Relaxed crystal structures

Ba16CeHf7O32 (P4/mmm), relaxed in PBE0:
{"group": "P4/mmm", "cell": {"a": 8.4, "c": 13.432}, "sites": [["Ba", "2g", 0, 0, 0.3551], ["Ba", "2h", 0.5, 0.5, 0.354], ["Ba", "4i", 0, 0.5, 0.353], ["Ba", "8r", 0.2528, 0.2528, 0.149], ["Ce", "1a", 0, 0, 0], ["Hf", "1c", 0.5, 0.5, 0], ["Hf", "2f", 0, 0.5, 0], ["Hf", "4k", 0.2504, 0.2504, 0.5], ["O", "2g", 0, 0, 0.1656], ["O", "2h", 0.5, 0.5, 0.1568], ["O", "4i", 0, 0.5, 0.1573], ["O", "4l", 0.2585, 0, 0], ["O", "4m", 0.2508, 0, 0.5], ["O", "4n", 0.251, 0.5, 0], ["O", "4o", 0.2504, 0.5, 0.5], ["O", "8r", 0.2517, 0.2517, 0.344]]}

Ba16Hf7GeO32 (P4/mmm), relaxed in r2SCAN:
{"group": "P4/mmm", "cell": {"a": 8.284, "c": 13.445}, "sites": [["Ba", "2g", 0, 0, 0.3502], ["Ba", "2h", 0.5, 0.5, 0.3505], ["Ba", "4i", 0, 0.5, 0.3514], ["Ba", "8r", 0.2532, 0.2532, 0.145], ["Hf", "1a", 0, 0, 0], ["Hf", "2f", 0, 0.5, 0], ["Hf", "4k", 0.2503, 0.2503, 0.5], ["Ge", "1c", 0.5, 0.5, 0], ["O", "2g", 0, 0, 0.1559], ["O", "2h", 0.5, 0.5, 0.1411], ["O", "4i", 0, 0.5, 0.1557], ["O", "4l", 0.2506, 0, 0], ["O", "4m", 0.2506, 0, 0.5], ["O", "4n", 0.2574, 0.5, 0], ["O", "4o", 0.2519, 0.5, 0.5], ["O", "8r", 0.2523, 0.2523, 0.3432]]}

Ba16Hf7RuO32 (P4/mmm), relaxed in PBE0:
{"group": "P4/mmm", "cell": {"a": 8.302, "c": 13.41}, "sites": [["Ba", "2g", 0, 0, 0.3503], ["Ba", "2h", 0.5, 0.5, 0.3524], ["Ba", "4i", 0, 0.5, 0.3513], ["Ba", "8r", 0.2526, 0.2526, 0.1448], ["Hf", "1a", 0, 0, 0], ["Hf", "2f", 0, 0.5, 0], ["Hf", "4k", 0.25, 0.25, 0.5], ["Ru", "1c", 0.5, 0.5, 0], ["O", "2g", 0, 0, 0.1563], ["O", "2h", 0.5, 0.5, 0.1461], ["O", "4i", 0, 0.5, 0.1562], ["O", "4l", 0.2501, 0, 0], ["O", "4m", 0.2505, 0, 0.5], ["O", "4n", 0.2523, 0.5, 0], ["O", "4o", 0.2518, 0.5, 0.5], ["O", "8r", 0.2519, 0.2519, 0.343]]}

Ba16Hf7RuO32 (P4/mmm), relaxed in PBEsol:
{"group": "P4/mmm", "cell": {"a": 8.266, "c": 13.287}, "sites": [["Ba", "2g", 0, 0, 0.3509], ["Ba", "2h", 0.5, 0.5, 0.3522], ["Ba", "4i", 0, 0.5, 0.3518], ["Ba", "8r", 0.2524, 0.2524, 0.1444], ["Hf", "1a", 0, 0, 0], ["Hf", "2f", 0, 0.5, 0], ["Hf", "4k", 0.2501, 0.2501, 0.5], ["Ru", "1c", 0.5, 0.5, 0], ["O", "2g", 0, 0, 0.1575], ["O", "2h", 0.5, 0.5, 0.148], ["O", "4i", 0, 0.5, 0.1574], ["O", "4l", 0.2499, 0, 0], ["O", "4m", 0.2505, 0, 0.5], ["O", "4n", 0.2523, 0.5, 0], ["O", "4o", 0.2519, 0.5, 0.5], ["O", "8r", 0.252, 0.252, 0.3419]]}

Ba16Hf7TiO32 (P4/mmm), relaxed in PBE0:
{"group": "P4/mmm", "cell": {"a": 8.293, "c": 13.418}, "sites": [["Ba", "2g", 0, 0, 0.3504], ["Ba", "2h", 0.5, 0.5, 0.3517], ["Ba", "4i", 0, 0.5, 0.3517], ["Ba", "8r", 0.2531, 0.2531, 0.1456], ["Hf", "1a", 0, 0, 0], ["Hf", "2f", 0, 0.5, 0], ["Hf", "4k", 0.2501, 0.2501, 0.5], ["Ti", "1c", 0.5, 0.5, 0], ["O", "2g", 0, 0, 0.1561], ["O", "2h", 0.5, 0.5, 0.1464], ["O", "4i", 0, 0.5, 0.1558], ["O", "4l", 0.2507, 0, 0], ["O", "4m", 0.2504, 0, 0.5], ["O", "4n", 0.2565, 0.5, 0], ["O", "4o", 0.2511, 0.5, 0.5], ["O", "8r", 0.2516, 0.2516, 0.3431]]}

Ba16MnHf7O32 (P4/mmm), relaxed in PBE0:
{"group": "P4/mmm", "cell": {"a": 8.285, "c": 13.398}, "sites": [["Ba", "2g", 0, 0, 0.3514], ["Ba", "2h", 0.5, 0.5, 0.3495], ["Ba", "4i", 0, 0.5, 0.3515], ["Ba", "8r", 0.2451, 0.2451, 0.1448], ["Mn", "1a", 0, 0, 0], ["Hf", "1c", 0.5, 0.5, 0], ["Hf", "2f", 0, 0.5, 0], ["Hf", "4k", 0.2499, 0.2499, 0.5], ["O", "2g", 0, 0, 0.144], ["O", "2h", 0.5, 0.5, 0.1559], ["O", "4i", 0, 0.5, 0.1554], ["O", "4l", 0.2396, 0, 0], ["O", "4m", 0.2485, 0, 0.5], ["O", "4n", 0.2488, 0.5, 0], ["O", "4o", 0.2493, 0.5, 0.5], ["O", "8r", 0.2477, 0.2477, 0.3429]]}

Ba16MnHf7O32 (P4/mmm), relaxed in r2SCAN:
{"group": "P4/mmm", "cell": {"a": 8.272, "c": 13.46}, "sites": [["Ba", "2g", 0, 0, 0.3508], ["Ba", "2h", 0.5, 0.5, 0.3497], ["Ba", "4i", 0, 0.5, 0.3514], ["Ba", "8r", 0.2456, 0.2456, 0.1451], ["Mn", "1a", 0, 0, 0], ["Hf", "1c", 0.5, 0.5, 0], ["Hf", "2f", 0, 0.5, 0], ["Hf", "4k", 0.2499, 0.2499, 0.5], ["O", "2g", 0, 0, 0.1444], ["O", "2h", 0.5, 0.5, 0.1556], ["O", "4i", 0, 0.5, 0.1551], ["O", "4l", 0.2403, 0, 0], ["O", "4m", 0.2486, 0, 0.5], ["O", "4n", 0.249, 0.5, 0], ["O", "4o", 0.2494, 0.5, 0.5], ["O", "8r", 0.2479, 0.2479, 0.3432]]}

Ba16Hf7ZrO32 (P4/mmm), relaxed in PBE0:
{"group": "P4/mmm", "cell": {"a": 8.337, "c": 13.436}, "sites": [["Ba", "2g", 0, 0, 0.3524], ["Ba", "2h", 0.5, 0.5, 0.3526], ["Ba", "4i", 0, 0.5, 0.3524], ["Ba", "8r", 0.25, 0.25, 0.1476], ["Hf", "1a", 0, 0, 0], ["Hf", "2f", 0, 0.5, 0], ["Hf", "4k", 0.25, 0.25, 0.5], ["Zr", "1c", 0.5, 0.5, 0], ["O", "2g", 0, 0, 0.1563], ["O", "2h", 0.5, 0.5, 0.1569], ["O", "4i", 0, 0.5, 0.1564], ["O", "4l", 0.25, 0, 0], ["O", "4m", 0.25, 0, 0.5], ["O", "4n", 0.2494, 0.5, 0], ["O", "4o", 0.2499, 0.5, 0.5], ["O", "8r", 0.2499, 0.2499, 0.3437]]}
